Relaxed crystal structures

Th2Os3Al9 (Cmcm), relaxed in r2SCAN:
{"group": "Cmcm", "cell": {"a": 13.067, "b": 7.756, "c": 9.572}, "sites": [["Th", "8g", 0.1583, 0.1649, 0.25], ["Os", "4a", 0, 0, 0], ["Os", "8e", 0.3277, 0, 0], ["Al", "4c", 0, 0.8624, 0.25], ["Al", "8f", 0, 0.3353, 0.0301], ["Al", "8g", 0.1047, 0.5577, 0.25], ["Al", "16h", 0.1664, 0.1731, 0.5744]]}

Pa2Os3Al9 (Cmcm), relaxed in r2SCAN:
{"group": "Cmcm", "cell": {"a": 13.018, "b": 7.668, "c": 9.299}, "sites": [["Pa", "8g", 0.1594, 0.1623, 0.25], ["Os", "4a", 0, 0, 0], ["Os", "8e", 0.325, 0, 0], ["Al", "4c", 0, 0.864, 0.25], ["Al", "8f", 0, 0.3365, 0.0443], ["Al", "8g", 0.1042, 0.5514, 0.25], ["Al", "16h", 0.1663, 0.1736, 0.5774]]}

Pa2Re3Al9 (Cmcm), relaxed in r2SCAN:
{"group": "Cmcm", "cell": {"a": 12.343, "b": 8.105, "c": 9.49}, "sites": [["Pa", "8g", 0.1501, 0.1367, 0.25], ["Re", "4a", 0, 0, 0], ["Re", "8e", 0.31, 0, 0], ["Al", "4c", 0, 0.8383, 0.25], ["Al", "8f", 0, 0.347, 0.0456], ["Al", "8g", 0.1107, 0.5321, 0.25], ["Al", "16h", 0.1671, 0.1997, 0.5846]]}

Pa2MoOs3Al8 (Cmcm), relaxed in r2SCAN:
{"group": "Cmcm", "cell": {"a": 12.953, "b": 7.721, "c": 9.391}, "sites": [["Pa", "8g", 0.1551, 0.152, 0.25], ["Os", "4a", 0, 0, 0], ["Os", "8e", 0.3228, 0, 0], ["Mo", "4c", 0, 0.8623, 0.25], ["Al", "8f", 0, 0.3382, 0.04], ["Al", "8g", 0.1043, 0.5504, 0.25], ["Al", "16h", 0.1684, 0.1792, 0.5763]]}

Th2Ir3Al9 (Cmcm), relaxed in r2SCAN:
{"group": "Cmcm", "cell": {"a": 13.188, "b": 7.696, "c": 9.451}, "sites": [["Th", "8g", 0.1615, 0.1673, 0.25], ["Ir", "4a", 0, 0, 0], ["Ir", "8e", 0.3273, 0, 0], ["Al", "4c", 0, 0.8661, 0.25], ["Al", "8f", 0, 0.3366, 0.0445], ["Al", "8g", 0.1021, 0.5563, 0.25], ["Al", "16h", 0.1652, 0.1705, 0.5739]]}

Th2TiIr3Al8 (Cmcm), relaxed in r2SCAN:
{"group": "Cmcm", "cell": {"a": 13.228, "b": 7.682, "c": 9.627}, "sites": [["Th", "8g", 0.1644, 0.1673, 0.25], ["Ir", "4a", 0, 0, 0], ["Ir", "8e", 0.327, 0, 0], ["Ti", "4c", 0, 0.8725, 0.25], ["Al", "8f", 0, 0.3357, 0.0423], ["Al", "8g", 0.0998, 0.556, 0.25], ["Al", "16h", 0.1654, 0.1699, 0.5705]]}

Th2TiOsIr2Al8 (Cmcm), relaxed in r2SCAN:
{"group": "Cmcm", "cell": {"a": 13.206, "b": 7.741, "c": 9.556}, "sites": [["Th", "8g", 0.1634, 0.1648, 0.25], ["Os", "4a", 0, 0, 0], ["Ir", "8e", 0.3259, 0, 0], ["Ti", "4c", 0, 0.867, 0.25], ["Al", "8f", 0, 0.3353, 0.0398], ["Al", "8g", 0.0999, 0.5499, 0.25], ["Al", "16h", 0.1655, 0.1707, 0.5724]]}

Pa2Ir3Al9 (Cmcm), relaxed in PBEsol:
{"group": "Cmcm", "cell": {"a": 13.044, "b": 7.603, "c": 9.326}, "sites": [["Pa", "8g", 0.1622, 0.1659, 0.25], ["Ir", "4a", 0, 0, 0], ["Ir", "8e", 0.3273, 0, 0], ["Al", "4c", 0, 0.8704, 0.25], ["Al", "8f", 0, 0.3347, 0.0521], ["Al", "8g", 0.1041, 0.5545, 0.25], ["Al", "16h", 0.1665, 0.1694, 0.5745]]}
